Hexagonal Al4PNS3 from first principles

This crystal was derived from Al4P2S3 (P-6m2; itself a randomly generated crystal) by replacing 50% of the P by As in an ordered pattern, then replacing As by N.

PBE: plane-wave DFT (VASP), gave the structure
PET-OMAD-S: machine-learned potential, relaxed for itself
r2SCAN: meta-GGA DFT (our DFT code), relaxed for itself
PBEsol: plane-wave DFT (our DFT code), relaxed for itself

Computing times, on virtual CPUs of a shared Intel Xeon (Granite Rapids) server
Method | k-points | One run
PBE (VASP) | 5×5×9 | not given
PBEsol (our DFT code) | 5×5×9 | 15 s on 1 CPU
r2SCAN (our DFT code) | 5×5×9 | 25 s on 1 CPU
HSE06 (our DFT code) | 3×3×5 | 92 s on 1 CPU
PET-OMAD-S | n/a | under 1 s on 1 CPU
One run is the wall time to compute the 9-atom cell from scratch, at fixed geometry with those k-points, plus any analysis of its bands, orbitals and charges, which differs between methods.

A machine-learned potential finds that this structure, once disturbed, distorts and gains at least 369 meV per atom. The density of states is a broadened average over interpolated bands, and can be 20% or more from the value at the Fermi level itself. The orbitals' densities at the program's own Fermi level add up to more than the PBE density of states. Two such values in three are over 10% too low, and some by half. The formation energy's elemental references include orthorhombic P and the S8 molecule.

Hexagonal, P-6m2 (No. 187), with a = 7.477 Å, c = 3.192 Å
Al 3k (0.2644, 0.1322, 1/2), 1c (1/3, 2/3, 0)
N 1a (0, 0, 0)
P 1f (2/3, 1/3, 1/2)
S 3k (0.2005, 0.4011, 1/2)

Property | Method and value
Formation energy (eV/atom) | PBE gives −0.361, PET-OMAD-S gives −0.442, r2SCAN gives −0.472, PBEsol gives −0.423
Volume per atom (Å³) | PBE gives 17.17, PET-OMAD-S gives 16.70, r2SCAN gives 16.84, PBEsol gives 16.73
Density of states at E_F (states/eV per atom) | PBE gives 0.15, r2SCAN gives 0.15, PBEsol gives 0.16

It has no band gap in PBE.

At 0 K, PET-OMAD-S finds it unstable, with imaginary vibration at the zone centre (down to 234i cm⁻¹).